Relaxed structures from a DFT study of these cases:
- AlCl3 adsorbed on bare Cu(111)
- the reaction AlCl3 → AlCl2* + Cl* on bare Cu(111)

They can include metastable forms and reference structures, such as a clean host or a free molecule. Learned potentials proposed many of the starting structures, and made any amorphous part.

A slab (AlCl3Cu64), relaxed in r2SCAN+rVV10 with the first 32 atoms held:
68
Lattice="10.07 0 0 -5.035 8.7209 0 0 0 25" pbc="T T F"
Cu 0 1.454 6
Cu 2.518 1.454 6
Cu 5.035 1.454 6
Cu 7.552 1.454 6
Cu -1.259 3.634 6
Cu 1.259 3.634 6
Cu 3.776 3.634 6
Cu 6.294 3.634 6
Cu -2.518 5.814 6
Cu 0 5.814 6
Cu 2.518 5.814 6
Cu 5.035 5.814 6
Cu -3.776 7.994 6
Cu -1.259 7.994 6
Cu 1.259 7.994 6
Cu 3.776 7.994 6
Cu 1.259 0.727 8.056
Cu 3.776 0.727 8.056
Cu 6.294 0.727 8.056
Cu 8.811 0.727 8.056
Cu 0 2.907 8.056
Cu 2.518 2.907 8.056
Cu 5.035 2.907 8.056
Cu 7.552 2.907 8.056
Cu -1.259 5.087 8.056
Cu 1.259 5.087 8.056
Cu 3.776 5.087 8.056
Cu 6.294 5.087 8.056
Cu -2.518 7.267 8.056
Cu 0 7.267 8.056
Cu 2.518 7.267 8.056
Cu 5.035 7.267 8.056
Cu 2.511 0.003 10.085
Cu 5.04 0.007 10.091
Cu 10.062 0.005 10.09
Cu 1.25 2.184 10.09
Cu 3.766 2.18 10.094
Cu 6.285 2.182 10.1
Cu 8.806 2.183 10.09
Cu -0.008 4.375 10.114
Cu 2.507 4.363 10.091
Cu 5.026 4.366 10.095
Cu 7.546 4.367 10.099
Cu -3.782 6.548 10.094
Cu -1.263 6.532 10.092
Cu 1.243 6.549 10.13
Cu 3.768 6.547 10.091
Cu 2.501 8.719 10.114
Cu -0.006 1.456 12.122
Cu 2.505 1.459 12.129
Cu 5.012 1.472 12.122
Cu 7.55 1.478 12.122
Cu -1.282 3.623 12.123
Cu 1.263 3.625 12.116
Cu 3.77 3.637 12.132
Cu 6.277 3.642 12.13
Cu -2.545 5.824 12.122
Cu 2.532 5.805 12.107
Cu 5.029 5.817 12.13
Cu -3.787 8.001 12.129
Cu -1.273 8.002 12.091
Cu 3.785 7.995 12.115
Cu -0.024 5.809 12.203
Cu 1.249 8.018 12.203
Al -0.286 7.438 14.292
Cl -0.066 5.286 14.693
Cl 1.694 8.312 14.691
Cl -1.809 8.326 15.456

A slab (AlCl3Cu64), relaxed in r2SCAN+rVV10 with the first 32 atoms held:
68
Lattice="10.07 0 0 -5.035 8.7209 0 0 0 25" pbc="T T F"
Cu 0 1.454 6
Cu 2.518 1.454 6
Cu 5.035 1.454 6
Cu 7.552 1.454 6
Cu -1.259 3.634 6
Cu 1.259 3.634 6
Cu 3.776 3.634 6
Cu 6.294 3.634 6
Cu -2.518 5.814 6
Cu 0 5.814 6
Cu 2.518 5.814 6
Cu 5.035 5.814 6
Cu -3.776 7.994 6
Cu -1.259 7.994 6
Cu 1.259 7.994 6
Cu 3.776 7.994 6
Cu 1.259 0.727 8.056
Cu 3.776 0.727 8.056
Cu 6.294 0.727 8.056
Cu 8.811 0.727 8.056
Cu 0 2.907 8.056
Cu 2.518 2.907 8.056
Cu 5.035 2.907 8.056
Cu 7.552 2.907 8.056
Cu -1.259 5.087 8.056
Cu 1.259 5.087 8.056
Cu 3.776 5.087 8.056
Cu 6.294 5.087 8.056
Cu -2.518 7.267 8.056
Cu 0 7.267 8.056
Cu 2.518 7.267 8.056
Cu 5.035 7.267 8.056
Cu 2.509 0.004 10.095
Cu 7.548 0.005 10.095
Cu 10.062 0.002 10.092
Cu -1.267 2.195 10.119
Cu 1.254 2.195 10.117
Cu 3.766 2.186 10.101
Cu 6.289 2.186 10.101
Cu -0.007 4.346 10.115
Cu -2.517 4.362 10.113
Cu 2.503 4.362 10.109
Cu 5.029 4.369 10.091
Cu -1.265 6.547 10.088
Cu 1.253 6.548 10.087
Cu 3.766 6.543 10.096
Cu 6.288 6.542 10.096
Cu -0.008 8.719 10.102
Cu -0.009 1.429 12.114
Cu 2.519 1.443 12.124
Cu 7.533 1.444 12.125
Cu 5.027 1.453 12.135
Cu 3.787 3.641 12.123
Cu 6.267 3.641 12.123
Cu -2.532 5.842 12.125
Cu -0.009 5.823 12.106
Cu 2.515 5.841 12.127
Cu 5.025 5.822 12.128
Cu -3.785 7.998 12.133
Cu -1.268 8.001 12.134
Cu 1.251 8.001 12.136
Cu 3.767 7.997 12.134
Cu -1.278 3.646 12.215
Cu 1.261 3.647 12.204
Al 0.026 4.658 14.302
Cl -1.736 3.415 14.716
Cl 1.77 3.384 14.705
Cl 0.044 6.432 15.451

A slab (AlCl3Cu64), relaxed in r2SCAN+rVV10 with the first 32 atoms held:
68
Lattice="10.07 0 0 -5.035 8.7209 0 0 0 25" pbc="T T F"
Cu 0 1.454 6
Cu 2.518 1.454 6
Cu 5.035 1.454 6
Cu 7.552 1.454 6
Cu -1.259 3.634 6
Cu 1.259 3.634 6
Cu 3.776 3.634 6
Cu 6.294 3.634 6
Cu -2.518 5.814 6
Cu 0 5.814 6
Cu 2.518 5.814 6
Cu 5.035 5.814 6
Cu -3.776 7.994 6
Cu -1.259 7.994 6
Cu 1.259 7.994 6
Cu 3.776 7.994 6
Cu 1.259 0.727 8.056
Cu 3.776 0.727 8.056
Cu 6.294 0.727 8.056
Cu 8.811 0.727 8.056
Cu 0 2.907 8.056
Cu 2.518 2.907 8.056
Cu 5.035 2.907 8.056
Cu 7.552 2.907 8.056
Cu -1.259 5.087 8.056
Cu 1.259 5.087 8.056
Cu 3.776 5.087 8.056
Cu 6.294 5.087 8.056
Cu -2.518 7.267 8.056
Cu 0 7.267 8.056
Cu 2.518 7.267 8.056
Cu 5.035 7.267 8.056
Cu 2.511 0.003 10.096
Cu 5.027 0.007 10.084
Cu 7.545 0.008 10.085
Cu 10.061 0.003 10.096
Cu 1.251 2.184 10.092
Cu 3.766 2.184 10.095
Cu 6.286 2.179 10.104
Cu 8.805 2.185 10.095
Cu -0.01 4.376 10.12
Cu 2.511 4.376 10.119
Cu 5.025 4.366 10.101
Cu 7.547 4.366 10.101
Cu -1.258 6.542 10.113
Cu 1.25 6.525 10.114
Cu 3.761 6.543 10.111
Cu 6.287 6.549 10.092
Cu -0.009 1.456 12.133
Cu 2.507 1.457 12.132
Cu 5.025 1.459 12.137
Cu 7.543 1.458 12.138
Cu -1.279 3.622 12.125
Cu 1.25 3.611 12.115
Cu 3.776 3.623 12.124
Cu 6.283 3.632 12.136
Cu -2.546 5.82 12.123
Cu 5.043 5.819 12.122
Cu -3.787 8.003 12.129
Cu -1.274 8.022 12.125
Cu 1.249 8.004 12.098
Cu 3.772 8.022 12.126
Cu -0.021 5.828 12.213
Cu 2.519 5.828 12.209
Al 1.248 6.883 14.305
Cl -0.497 5.604 14.706
Cl 3.006 5.625 14.709
Cl 1.235 8.65 15.466

A slab (AlCl3Cu64), relaxed in r2SCAN+rVV10 with the first 32 atoms held:
68
Lattice="10.07 0 0 -5.035 8.7209 0 0 0 25" pbc="T T F"
Cu 0 1.454 6
Cu 2.518 1.454 6
Cu 5.035 1.454 6
Cu 7.552 1.454 6
Cu -1.259 3.634 6
Cu 1.259 3.634 6
Cu 3.776 3.634 6
Cu 6.294 3.634 6
Cu -2.518 5.814 6
Cu 0 5.814 6
Cu 2.518 5.814 6
Cu 5.035 5.814 6
Cu -3.776 7.994 6
Cu -1.259 7.994 6
Cu 1.259 7.994 6
Cu 3.776 7.994 6
Cu 1.259 0.727 8.056
Cu 3.776 0.727 8.056
Cu 6.294 0.727 8.056
Cu 8.811 0.727 8.056
Cu 0 2.907 8.056
Cu 2.518 2.907 8.056
Cu 5.035 2.907 8.056
Cu 7.552 2.907 8.056
Cu -1.259 5.087 8.056
Cu 1.259 5.087 8.056
Cu 3.776 5.087 8.056
Cu 6.294 5.087 8.056
Cu -2.518 7.267 8.056
Cu 0 7.267 8.056
Cu 2.518 7.267 8.056
Cu 5.035 7.267 8.056
Cu 2.506 0.002 10.092
Cu 5.027 0.001 10.1
Cu 7.546 0.002 10.095
Cu 10.062 0.006 10.096
Cu 1.249 2.191 10.11
Cu 3.766 2.185 10.101
Cu 6.291 2.187 10.103
Cu 8.801 2.183 10.086
Cu 0.009 4.375 10.116
Cu 2.501 4.357 10.119
Cu 5.026 4.366 10.095
Cu 7.542 4.364 10.085
Cu -1.261 6.539 10.112
Cu 1.24 6.541 10.119
Cu 3.77 6.545 10.093
Cu 6.288 6.544 10.096
Cu -0.027 1.442 12.125
Cu 2.516 1.441 12.123
Cu 5.03 1.461 12.136
Cu 7.542 1.458 12.136
Cu -1.274 3.637 12.099
Cu 3.785 3.637 12.123
Cu 6.282 3.639 12.134
Cu -2.55 5.813 12.125
Cu 2.532 5.833 12.115
Cu 5.026 5.82 12.134
Cu -3.79 7.997 12.128
Cu -1.279 8.015 12.123
Cu 1.258 8.017 12.124
Cu 3.768 8 12.135
Cu 1.249 3.624 12.209
Cu -0.021 5.827 12.212
Al -0.287 4.2 14.3
Cl 1.687 3.314 14.697
Cl -0.065 6.349 14.705
Cl -1.817 3.314 15.458

A slab (AlCl3Cu64), relaxed in r2SCAN+rVV10 with the first 32 atoms held:
68
Lattice="10.07 0 0 -5.035 8.7209 0 0 0 25" pbc="T T F"
Cu 0 1.454 6
Cu 2.518 1.454 6
Cu 5.035 1.454 6
Cu 7.552 1.454 6
Cu -1.259 3.634 6
Cu 1.259 3.634 6
Cu 3.776 3.634 6
Cu 6.294 3.634 6
Cu -2.518 5.814 6
Cu 0 5.814 6
Cu 2.518 5.814 6
Cu 5.035 5.814 6
Cu -3.776 7.994 6
Cu -1.259 7.994 6
Cu 1.259 7.994 6
Cu 3.776 7.994 6
Cu 1.259 0.727 8.056
Cu 3.776 0.727 8.056
Cu 6.294 0.727 8.056
Cu 8.811 0.727 8.056
Cu 0 2.907 8.056
Cu 2.518 2.907 8.056
Cu 5.035 2.907 8.056
Cu 7.552 2.907 8.056
Cu -1.259 5.087 8.056
Cu 1.259 5.087 8.056
Cu 3.776 5.087 8.056
Cu 6.294 5.087 8.056
Cu -2.518 7.267 8.056
Cu 0 7.267 8.056
Cu 2.518 7.267 8.056
Cu 5.035 7.267 8.056
Cu 2.509 0.003 10.094
Cu 5.026 0.002 10.095
Cu 7.547 0.002 10.095
Cu 10.063 0.004 10.094
Cu -1.261 2.184 10.097
Cu 1.252 2.185 10.092
Cu 3.764 2.183 10.097
Cu 6.287 2.183 10.098
Cu -0.016 4.374 10.094
Cu 2.52 4.374 10.093
Cu 5.026 4.365 10.103
Cu 7.547 4.365 10.102
Cu -1.256 6.539 10.118
Cu 1.251 6.535 10.136
Cu 3.76 6.539 10.117
Cu 6.286 6.548 10.095
Cu -0.008 1.457 12.136
Cu 2.508 1.456 12.135
Cu 5.027 1.462 12.135
Cu 7.543 1.463 12.135
Cu -1.273 3.621 12.125
Cu 1.252 3.636 12.099
Cu 3.773 3.621 12.124
Cu 6.285 3.632 12.135
Cu -2.546 5.816 12.126
Cu 5.048 5.816 12.127
Cu -3.785 8.004 12.13
Cu -1.273 8.018 12.121
Cu 1.25 8.028 12.113
Cu 3.773 8.018 12.121
Cu -0.025 5.811 12.215
Cu 2.526 5.811 12.21
Al 1.269 4.775 14.299
Cl -0.491 6.032 14.699
Cl 3.01 6.059 14.698
Cl 1.28 3.014 15.466

A slab (AlCl3Cu64), relaxed in r2SCAN+rVV10 with the first 32 atoms held:
68
Lattice="10.07 0 0 -5.035 8.7209 0 0 0 25" pbc="T T F"
Cu 0 1.454 6
Cu 2.518 1.454 6
Cu 5.035 1.454 6
Cu 7.552 1.454 6
Cu -1.259 3.634 6
Cu 1.259 3.634 6
Cu 3.776 3.634 6
Cu 6.294 3.634 6
Cu -2.518 5.814 6
Cu 0 5.814 6
Cu 2.518 5.814 6
Cu 5.035 5.814 6
Cu -3.776 7.994 6
Cu -1.259 7.994 6
Cu 1.259 7.994 6
Cu 3.776 7.994 6
Cu 1.259 0.727 8.056
Cu 3.776 0.727 8.056
Cu 6.294 0.727 8.056
Cu 8.811 0.727 8.056
Cu 0 2.907 8.056
Cu 2.518 2.907 8.056
Cu 5.035 2.907 8.056
Cu 7.552 2.907 8.056
Cu -1.259 5.087 8.056
Cu 1.259 5.087 8.056
Cu 3.776 5.087 8.056
Cu 6.294 5.087 8.056
Cu -2.518 7.267 8.056
Cu 0 7.267 8.056
Cu 2.518 7.267 8.056
Cu 5.035 7.267 8.056
Cu 10.062 0.007 10.094
Cu 1.25 2.183 10.094
Cu 3.767 2.182 10.095
Cu 6.288 2.183 10.095
Cu 8.804 2.184 10.094
Cu -2.52 4.364 10.097
Cu -0.007 4.366 10.092
Cu 2.505 4.364 10.096
Cu 5.028 4.363 10.098
Cu 3.767 6.545 10.102
Cu 6.288 6.545 10.102
Cu -1.275 6.554 10.094
Cu 1.26 6.555 10.095
Cu -2.515 8.719 10.117
Cu -0.007 8.716 10.135
Cu 2.5 8.719 10.118
Cu -0.01 1.462 12.129
Cu 2.502 1.476 12.121
Cu 5.026 1.487 12.113
Cu 7.549 1.476 12.121
Cu -1.268 3.636 12.135
Cu 1.249 3.636 12.133
Cu 3.767 3.642 12.135
Cu 6.284 3.642 12.136
Cu -2.533 5.801 12.125
Cu -0.008 5.816 12.101
Cu 2.515 5.801 12.123
Cu 5.026 5.812 12.135
Cu -3.807 7.995 12.126
Cu 3.787 7.995 12.125
Cu -1.285 7.99 12.208
Cu 1.266 7.992 12.216
Al -0.028 6.969 14.299
Cl -1.778 8.24 14.696
Cl 1.727 8.23 14.704
Cl -0.031 5.199 15.453

A slab (AlCl3Cu64), relaxed in r2SCAN+rVV10 with the first 32 atoms held:
68
Lattice="10.07 0 0 -5.035 8.7209 0 0 0 25" pbc="T T F"
Cu 0 1.454 6
Cu 2.518 1.454 6
Cu 5.035 1.454 6
Cu 7.552 1.454 6
Cu -1.259 3.634 6
Cu 1.259 3.634 6
Cu 3.776 3.634 6
Cu 6.294 3.634 6
Cu -2.518 5.814 6
Cu 0 5.814 6
Cu 2.518 5.814 6
Cu 5.035 5.814 6
Cu -3.776 7.994 6
Cu -1.259 7.994 6
Cu 1.259 7.994 6
Cu 3.776 7.994 6
Cu 1.259 0.727 8.056
Cu 3.776 0.727 8.056
Cu 6.294 0.727 8.056
Cu 8.811 0.727 8.056
Cu 0 2.907 8.056
Cu 2.518 2.907 8.056
Cu 5.035 2.907 8.056
Cu 7.552 2.907 8.056
Cu -1.259 5.087 8.056
Cu 1.259 5.087 8.056
Cu 3.776 5.087 8.056
Cu 6.294 5.087 8.056
Cu -2.518 7.267 8.056
Cu 0 7.267 8.056
Cu 2.518 7.267 8.056
Cu 5.035 7.267 8.056
Cu -0.003 0.007 10.083
Cu 2.514 0.003 10.095
Cu 5.042 0.013 10.149
Cu 1.252 2.187 10.095
Cu 3.777 2.188 10.114
Cu 6.281 2.188 10.116
Cu 8.806 2.185 10.094
Cu -0.002 4.368 10.086
Cu 2.529 4.35 10.111
Cu 5.022 4.366 10.138
Cu 7.53 4.354 10.123
Cu -1.264 6.541 10.091
Cu 3.775 6.54 10.052
Cu 6.276 6.544 10.114
Cu 1.25 6.556 10.1
Cu 2.498 8.715 10.106
Cu 2.476 1.443 12.113
Cu -0.006 1.459 12.141
Cu 7.585 1.451 12.108
Cu -1.248 3.641 12.128
Cu 1.235 3.641 12.133
Cu -2.524 5.832 12.131
Cu -0.015 5.807 12.123
Cu 2.512 5.811 12.093
Cu -3.782 8.007 12.149
Cu -1.288 7.981 12.122
Cu 3.8 8.007 12.092
Cu 5.018 1.414 12.171
Cu 3.717 3.66 12.208
Cu 6.332 3.67 12.19
Cu 5.006 5.868 12.168
Cu 1.258 7.982 12.238
Cl 5.057 2.873 13.989
Al 3.12 6.951 14.152
Cl 1.32 7.973 14.836
Cl 4.307 6.271 15.742
